Relaxed structures: amorphous Si89La11 oxynitride with 65% N

A learned potential made each cell by melting and quenching, and DFT then relaxed it at 0 K.

A cell of the glass, with its volume free (La5N39O21Si36), relaxed in r2SCAN+rVV10:
101
Lattice="10.9165 0 0 0 10.9165 0 0 0 10.9165" pbc="T T T"
Si 9.334 10.447 0.032
Si 3.995 10.09 0.288
Si 8.181 5.386 0.483
Si 1.17 8.906 0.606
O 7.919 0.042 0.801
N 2.394 10.191 0.835
Si 10.235 2.046 0.871
N 10.393 9.455 0.946
N 0.686 3.041 0.951
O 7.551 8.492 1.028
La 3.656 5.382 1.1
O 5.283 9.743 1.235
Si 6.845 9.981 1.542
O 5.382 4.213 1.998
N 7.799 5.868 2.033
O 6.676 2.004 2.114
N 9.404 1.842 2.343
N 1.024 8.079 2.278
Si 7.73 7.478 2.472
Si 10.364 8.857 2.515
Si 5.378 2.779 2.693
La 1.841 0.721 3.022
Si 7.817 1.215 2.975
N 3.918 1.96 3.032
N 7.045 10.528 3.152
O 3.796 5.886 3.311
N 6.31 7.924 3.293
N 9.097 8.014 3.35
O 10.523 10.233 3.453
Si 1.416 7.428 3.795
Si 9.816 2.553 3.921
La 6.012 5.576 3.927
Si 5.952 9.411 4.005
O 4.303 9.789 3.951
O 10.038 4.166 4.073
N 1.387 5.757 4.288
N 5.663 3.151 4.418
N 0.309 1.908 4.55
N 8.226 2.031 4.487
Si 4.312 2.071 4.721
O 0.218 8.075 4.72
Si 3.075 6.049 4.777
N 2.799 7.767 4.796
Si 0.087 9.751 4.965
N 1.679 10.267 4.953
Si 0.049 5.066 5.096
Si 3.132 9.394 5.104
Si 9.346 7.825 5.155
O 5.306 0.917 5.367
Si 7.082 2.948 5.364
O 7.67 4.49 5.547
N 2.899 2.02 5.695
N 9.801 6.198 5.728
N 6.131 9.387 5.766
Si 1.188 2.426 5.867
N 4.056 5.336 5.887
N 7.51 7.15 5.958
N 9.654 9.394 5.976
N 0.74 4.039 6.414
Si 8.319 5.712 6.435
Si 5.282 10.672 6.485
Si 6.164 7.924 6.572
N 3.625 10.196 6.578
Si 2.728 0.751 6.923
O 6.635 2.616 6.855
O 1.079 1.207 7.085
Si 4.096 5.792 7.494
N 4.817 7.461 7.514
Si 1.097 4.8 7.947
N 5.941 0.251 7.985
La 9.95 10.716 7.956
O 8.486 1.384 8.128
Si 6.928 1.671 8.124
N 8.171 5.498 8.115
N 2.447 5.839 8.204
N 3.33 1.107 8.434
N 5.326 4.985 8.444
O 10.791 5.802 8.413
Si 6.711 5.837 9.038
Si 4.609 0.206 9.065
O 0.964 3.666 9.197
Si 9.433 5.66 9.266
Si 4.825 7.926 9.263
O 6.267 2.428 9.4
N 6.535 7.564 9.416
N 4.377 9.513 9.61
N 8.714 9.537 9.644
Si 2.186 6.792 9.736
Si 5.541 3.839 9.769
N 1.25 8.116 10.06
N 3.837 6.935 10.226
Si 7.949 8.17 10.2
La 2.358 1.849 10.359
N 8.825 6.751 10.426
O 4.112 3.56 10.496
N 6.777 4.873 10.479
N 10.246 0.926 10.573
N 9.613 4.478 10.599
O 4.48 0.726 10.685
Si 0.404 4.268 10.726
O 1.496 5.524 10.828

A cell of the glass, with its volume free (La4N38O21Si36), relaxed in r2SCAN+rVV10:
99
Lattice="10.8658 0 0 0 10.8658 0 0 0 10.8658" pbc="T T T"
Si 6.627 2.986 0.062
Si 9.39 4.792 0.071
Si 2.734 10.016 0.109
N 2.111 0.742 0.249
Si 9.151 1.773 0.222
N 10.819 2.208 0.225
N 8.362 3.327 0.164
N 4.512 10.295 0.242
O 9.769 9.628 0.433
O 6.296 6.659 0.692
Si 0.921 1.311 1.337
N 3.549 2.847 1.29
N 8.66 0.918 1.634
O 10.049 5.111 1.578
N 6.25 2.315 1.676
N 2.727 9.263 1.653
Si 4.294 9.963 1.894
Si 9.579 10.299 1.946
Si 6.638 6.376 2.248
N 0.251 0.098 2.315
Si 4.713 2.095 2.281
Si 7.413 1.47 2.647
O 7.695 5.167 2.552
O 7.284 7.818 2.598
N 4.393 0.525 2.838
Si 2.699 3.297 2.764
N 1.537 2.057 2.874
Si 9.256 5.401 2.99
O 2.32 4.805 3.148
O 0.572 8.083 3.095
Si 2.03 8.76 3.111
N 5.012 9.037 3.169
O 6.841 0.098 3.447
N 5.381 6.077 3.358
N 9.106 9.619 3.38
Si 4.56 7.472 3.519
O 4.133 2.968 3.632
Si 1.061 0.627 3.741
N 2.933 7.437 3.774
Si 8.23 8.273 3.812
N 9.262 6.867 3.917
Si 5.364 10.527 3.976
N 7.586 2.312 4.083
N 9.762 4.275 4.197
N 1.968 10.059 4.287
Si 2.399 5.913 4.386
Si 10.731 7.48 4.447
Si 8.592 3.277 4.876
N 0.816 6.147 4.971
La 5.314 4.196 5.294
O 7.505 8.642 5.259
La 8.495 0.017 5.445
N 0.412 0.683 5.433
Si 0.002 4.744 5.464
O 5.131 10.642 5.546
N 3.486 5.515 5.602
N 1.088 3.421 5.685
N 10.622 8.665 5.715
Si 0.989 9.886 5.712
O 7.691 4.23 6.028
N 9.392 2.484 6.226
Si 0.171 2.122 6.383
O 3.457 2.713 6.815
La 3.569 0.432 7.144
Si 2.051 3.465 7.141
N 10.069 5.026 7.072
Si 8.822 3.819 7.215
Si 3.355 5.939 7.26
N 1.477 9.606 7.325
O 7.363 0.579 7.419
Si 10.655 8.617 7.506
La 6.655 8.688 7.717
N 1.963 5.025 7.841
O 4.711 5.032 7.768
N 3.498 7.52 7.758
N 0.853 2.371 7.992
N 9.366 9.348 8.196
Si 0.36 5.587 8.31
N 0.615 7.318 8.302
Si 2.137 8.274 8.312
O 8.059 3.053 8.401
O 5.129 10.361 8.527
Si 7.729 1.413 8.739
N 6.554 6.573 8.89
Si 5.661 5.208 9.095
O 3.973 1.496 9.52
N 8.963 0.713 9.698
Si 0.578 3.028 9.66
N 10.638 4.578 9.679
O 2.304 9.098 9.74
Si 8.939 9.781 9.839
Si 5.213 0.401 9.878
N 6.498 1.499 9.947
O 2.138 3.3 10.032
N 7.532 8.806 10.016
N 5.628 4.117 10.267
Si 7.313 7.149 10.323
O 8.645 6.184 10.553
Si 3.036 2.148 10.685

A cell of the glass, with its volume free (La5N39O21Si36), relaxed in r2SCAN+rVV10:
101
Lattice="10.7702 0 0 0 10.7702 0 0 0 10.7702" pbc="T T T"
O 4.074 7.565 0.222
La 1.567 4.516 0.394
N 7.901 4.751 0.391
N 1.672 8.632 0.396
N 4.03 10.458 0.535
N 10.313 6.728 0.613
N 10.225 2.91 0.776
O 7.493 0.315 1.021
N 1.837 1.559 1.046
O 5.716 6.156 1.307
Si 3.264 0.718 1.644
Si 4.265 6.855 1.734
Si 6.941 5.129 1.843
Si 0.145 1.835 1.853
Si 9.888 6.169 2.198
N 9.916 0.533 2.323
O 0.163 4.923 2.299
O 4.474 1.527 2.398
N 3.094 5.833 2.395
N 8.162 6.233 2.437
La 0.341 9.262 2.439
Si 8.283 10.758 2.415
O 2.642 10.329 2.632
N 6.287 3.9 2.729
O 4.393 8.189 2.711
N 8.383 9.149 2.786
O 7.178 0.863 3.345
N 0.684 2.516 3.448
Si 8.348 7.646 3.395
N 10.195 7.213 3.491
Si 3.616 9.339 3.549
Si 5.519 1.017 3.571
Si 0.247 4.16 3.749
Si 2.987 5.504 4.059
Si 5.492 3.906 4.206
N 4.771 10.388 4.215
O 9.524 4.363 4.283
O 2.315 8.658 4.348
N 3.773 4.071 4.588
N 1.319 5.128 4.67
N 5.622 2.214 4.8
La 8.209 2.697 4.918
O 1.49 0.137 4.958
Si 0.865 1.641 4.952
O 3.823 6.573 5.062
N 8.207 7.257 5.156
Si 9.999 7.273 5.186
N 6.529 4.636 5.301
N 10.576 8.811 5.535
Si 1.395 9.374 5.538
O 10.206 1.471 5.705
O 1.908 2.474 5.922
N 6.887 9.904 5.933
Si 5.264 10.098 5.854
Si 3.064 3.657 6.128
Si 7.182 5.867 6.118
Si 0.767 5.081 6.333
Si 4.519 7.273 6.342
N 4.156 8.933 6.345
Si 7.502 8.47 6.364
Si 5.363 2.056 6.46
N 10.548 6.506 6.726
N 6.194 7.18 6.681
O 4.772 0.599 6.789
N 10.404 3.947 6.922
N 2.269 4.893 7.082
O 6.867 2.21 7.207
N 4.291 3.148 7.195
N 1.582 8.959 7.195
Si 10.637 8.295 7.353
N 8.806 8.563 7.454
N 7.894 5.371 7.553
Si 3.198 8.778 7.746
Si 9.487 5.064 7.784
N 3.693 7.061 7.895
La 10.498 1.771 8.053
Si 2.779 5.741 8.47
Si 6.784 2.211 8.848
Si 4.181 3.256 8.931
N 10.508 8.182 9.096
Si 8.827 8.542 9.143
N 3.775 9.568 9.11
O 1.112 0.468 9.271
O 5.82 3.426 9.309
La 5.949 6.132 9.304
N 6.183 0.692 9.444
O 1.343 2.987 9.433
N 3.638 4.733 9.514
N 9.716 4.819 9.493
O 1.591 6.36 9.487
N 3.645 1.753 9.605
Si 4.522 0.261 9.736
N 8.289 2.125 9.669
O 8.655 10.1 9.676
N 7.931 7.347 9.943
Si 1.954 1.593 10.032
Si 7.697 0.482 10.243
Si 0.708 7.568 10.304
Si 8.899 6.066 10.457
Si 9.022 3.512 10.575
Si 3.267 9.003 10.705

A cell of the glass, with its volume free (La4N38O21Si36), relaxed in r2SCAN+rVV10:
99
Lattice="10.7644 0 0 0 10.7644 0 0 0 10.7644" pbc="T T T"
N 6.021 3.691 0.109
N 0.034 0.876 0.444
Si 2.297 6.246 0.521
N 0.617 3.25 0.569
Si 0.443 4.877 1.008
O 9.874 7.767 0.971
N 6.145 0.004 1.139
N 1.946 9.902 1.193
O 7.41 7.142 1.547
La 4.057 0.859 1.621
N 4.826 5.187 1.647
Si 0.106 2.044 1.703
N 9.695 5.2 1.712
N 3.071 7.269 1.682
N 1.918 5.14 1.846
Si 5.904 3.804 1.853
Si 8.943 6.784 1.958
Si 2.89 8.815 2.259
O 9.516 2.577 2.41
N 7.272 4.273 2.641
Si 3.406 5.664 2.555
La 6.66 9.079 2.613
O 4.303 9.502 2.585
Si 0.975 10.418 2.562
Si 8.893 4.062 2.733
N 5.105 2.642 2.803
N 1.214 1.402 2.943
O 10.147 10.208 2.873
N 1.841 9.314 3.534
N 8.882 6.968 3.655
N 3.854 5.398 4.134
La 6.529 5.688 4.345
Si 5.128 2.324 4.412
Si 9.655 10.419 4.448
N 9.184 4.332 4.454
N 8.038 10.029 4.52
O 5.4 7.72 4.605
Si 0.981 1.682 4.717
O 4.741 0.747 4.786
N 10.044 1.301 4.916
Si 9.519 6.038 4.859
Si 1.671 9.566 5.184
N 3.646 2.814 5.34
O 6.466 2.81 5.286
Si 9.706 2.936 5.365
O 0.312 6.02 5.376
O 0.025 9.557 5.382
N 2.022 0.525 5.524
N 0.706 3.246 5.52
Si 3.653 4.511 5.48
Si 3.548 1.169 5.895
Si 4.658 8.298 5.917
N 2.798 8.469 5.933
Si 7.407 9.942 6.031
Si 0.847 4.766 6.289
O 8.619 6.449 6.251
O 2.451 5.325 6.448
N 5.76 9.486 6.405
O 4.924 4.708 6.517
Si 7.178 2.396 6.741
N 8.785 3.008 6.812
N 7.144 0.694 6.904
Si 2.711 7.114 6.997
O 8.522 9.1 7.024
N 4.368 7.235 7.302
N 4.129 0.758 7.49
Si 8.527 7.485 7.531
Si 5.664 10.725 7.57
N 0.04 4.839 7.808
Si 5.014 4.021 8.016
N 6.352 3.02 8.086
O 1.563 7.057 8.089
Si 9.654 3.574 8.231
N 7.001 7.489 8.233
O 3.649 3.181 8.505
Si 5.458 6.881 8.56
La 9.155 0.301 8.718
N 10.556 2.256 8.713
Si 0.317 6.234 8.812
N 9.673 7.202 8.808
Si 3.583 1.568 8.942
N 5.4 5.303 9.035
N 6.202 10.192 9.091
O 8.514 4.08 9.312
Si 6.753 8.645 9.503
Si 7.175 3.143 9.672
N 0.162 9.434 9.695
N 2.124 1.085 9.755
N 7.64 1.577 10.013
O 5.401 7.796 9.989
O 4.758 1.317 10.055
Si 0.7 2.104 10.079
Si 9.782 8.306 10.197
O 8.231 9 10.152
O 3.405 5.619 10.29
Si 6.316 0.601 10.388
N 0.81 6.001 10.445
Si 1.137 10.467 10.563
Si 4.924 5.06 10.688

A cell of the glass, with its volume free (La4N40O20Si37), relaxed in r2SCAN+rVV10:
101
Lattice="10.7835 0 0 0 10.7835 0 0 0 10.7835" pbc="T T T"
N 7.026 3.946 0.052
N 3.775 5.008 0.114
O 10.398 0.717 0.207
Si 1.161 0.359 0.269
Si 7.408 2.277 0.413
Si 0.552 5.3 0.441
O 9.77 5.348 0.647
N 4.324 0.143 0.699
La 5.947 5.879 0.694
Si 2.165 8.311 0.667
N 1.578 6.69 0.77
O 1.153 9.588 0.784
N 8.373 10.022 0.96
O 1.838 1.419 1.301
Si 2.746 5.457 1.274
N 7.893 7.127 1.289
Si 9.407 0.542 1.528
N 1.483 4.285 1.486
N 8.744 2.108 1.554
N 6.299 2.064 1.79
Si 7.659 8.706 1.809
Si 4.716 1.501 1.925
Si 8.898 5.934 1.893
N 3.259 8.528 1.991
Si 4.522 9.729 1.953
Si 1.98 2.795 2.126
N 5.941 8.812 2.266
N 3.7 2.883 2.508
N 3.809 5.8 2.569
N 8.051 4.581 2.663
Si 7.728 2.679 2.825
O 10.008 6.585 2.916
N 10.207 0.172 3.077
O 4.483 0.26 3.076
Si 3.214 7.34 3.24
O 8.36 8.903 3.27
Si 4.223 4.327 3.373
O 1.136 2.475 3.462
Si 5.859 8.277 3.948
Si 0.663 1.032 4.048
Si 7.279 5.165 4.017
N 1.798 7.007 4.002
N 5.799 4.262 4.065
N 6.83 6.862 4.136
Si 0.171 7.16 4.062
Si 9.436 9.746 4.057
O 4.307 7.821 4.311
N 7.851 2.094 4.353
O 1.85 0.078 4.615
O 10.565 8.677 4.595
O 3.534 4.54 4.903
N 6.031 9.505 5.072
N 10.555 1.509 5.413
O 10.668 6.251 5.403
La 4.245 0.508 5.537
Si 8.756 1.286 5.452
N 8.708 10.316 5.517
Si 5.096 4.309 5.649
N 8.137 5.278 5.587
Si 7.054 6.624 5.809
Si 7.299 9.496 6.143
La 2.153 6.074 6.211
N 4.882 2.844 6.414
Si 9.615 5.478 6.393
N 5.611 5.847 6.375
Si 10.478 2.43 6.81
N 7.636 7.894 6.754
La 0.825 9.95 6.793
N 10.598 4.186 6.937
O 2.53 0.933 7.103
N 8.888 1.765 7.104
N 2.301 8.294 7.205
O 6.635 10.216 7.478
O 9.647 6.486 7.715
Si 5.048 3.267 8.042
Si 5.721 6.269 8.049
N 0.605 2.317 8.296
N 6.713 3.131 8.349
Si 8.463 7.514 8.286
N 4.984 7.814 8.327
Si 2.221 1.783 8.464
Si 8.088 2.15 8.516
Si 3.208 7.815 8.543
N 4.948 4.904 8.611
Si 5.721 9.382 8.571
Si 10.627 3.837 8.698
O 2.737 6.166 8.656
O 4.497 10.474 8.676
N 3.359 3.06 8.771
N 7.293 6.152 8.849
N 8.914 8.96 9.015
N 9.03 3.582 9.103
Si 7.528 4.406 9.284
Si 3.448 4.75 9.326
N 2.137 0.503 9.659
O 0.749 4.752 9.676
N 7.776 1.077 9.838
N 3.088 8.688 10.046
O 6.505 9.369 9.985
Si 8.053 10.057 10.029
Si 3.561 10.391 10.01

A cell of the glass, with its volume free (La5N39O21Si36), relaxed in r2SCAN+rVV10:
101
Lattice="10.6889 0 0 0 10.6889 0 0 0 10.6889" pbc="T T T"
Si 6.655 3.979 0.047
Si 4.763 0.243 0.053
O 8.22 4.487 0.144
O 4.398 9.304 0.062
La 0.222 0.745 0.323
N 6.307 0.616 0.529
Si 2.921 8.632 0.61
O 5.931 7.304 0.835
N 3.193 6.905 0.942
Si 4.762 6.146 0.992
O 3.789 0.994 1.082
N 8.658 1.052 1.126
O 1.983 4.451 1.21
Si 7.167 8.294 1.357
N 6.524 3.239 1.576
Si 7.135 1.621 1.726
O 8.365 7.262 1.721
Si 2.018 5.922 1.921
O 0.604 6.704 1.86
O 10.546 9.445 1.941
N 2.584 9.454 2.072
Si 3.195 0.335 2.404
N 4.904 5.423 2.499
N 6.654 9.302 2.616
N 1.575 0.951 2.654
Si 1.133 9.831 2.831
Si 5.824 4.058 2.914
N 6.995 1.308 3.513
O 4.803 2.884 3.455
La 9.699 7.462 3.489
N 4.372 0.212 3.596
N 2.479 5.755 3.637
N 4.317 8.004 3.558
Si 5.195 9.326 3.678
Si 4.14 6.404 3.756
Si 7.432 10.282 3.808
Si 1.117 1.885 4.001
O 1.021 3.507 4.064
N 6.986 4.593 4.052
O 10.236 1.389 4.228
Si 5.318 1.517 4.194
N 8.881 9.738 4.352
N 0.871 9.551 4.514
O 9.903 5.28 4.83
La 8.665 3.287 4.944
Si 1.965 4.653 4.876
N 6.248 9.882 5.006
Si 10.127 10.563 4.977
N 1.979 1.302 5.325
Si 6.511 5.643 5.331
N 4.847 6.028 5.293
O 3.146 3.75 5.511
N 7.458 7.186 5.539
N 4.927 1.96 5.856
O 2.703 7.619 5.873
N 10.508 7.659 5.945
Si 1.37 8.557 5.899
Si 3.207 2.249 6.09
Si 6.646 8.695 6.109
Si 10.531 5.919 6.219
N 1.347 5.237 6.45
Si 4.185 7.107 6.486
Si 8.836 7.568 6.574
N 10.233 0.383 6.663
N 6.802 4.479 6.662
Si 1.397 0.607 6.812
Si 5.777 3.004 6.953
N 5.279 8.281 6.973
O 7.103 2.007 7.191
N 8.117 9.012 7.231
N 1.747 9.666 7.189
N 9.203 6.044 7.278
N 2.463 1.726 7.604
Si 7.973 5.034 7.871
N 3.812 6.185 7.901
Si 9.22 10.249 7.88
Si 2.04 5.912 8.019
N 4.566 3.313 8.178
N 8.863 3.62 8.434
N 1.14 7.243 8.389
Si 7.879 2.219 8.619
Si 1.296 8.854 8.655
O 10.332 9.486 8.847
Si 3.522 2.056 8.871
O 7.196 6.032 8.855
N 8.466 0.647 9.038
Si 4.118 4.823 8.956
La 6.03 7.914 9.135
O 4.434 0.756 9.238
N 2.388 4.733 9.225
O 6.722 2.767 9.636
O 10.366 5.517 9.874
Si 9.607 4.128 9.981
O 2.663 2.444 10.2
N 1.749 9.216 10.225
N 0.12 3.031 10.44
Si 1.661 3.765 10.434
N 5.169 4.994 10.397
Si 7.827 0.058 10.647
La 10.089 7.544 10.582
N 7.775 9.047 10.6
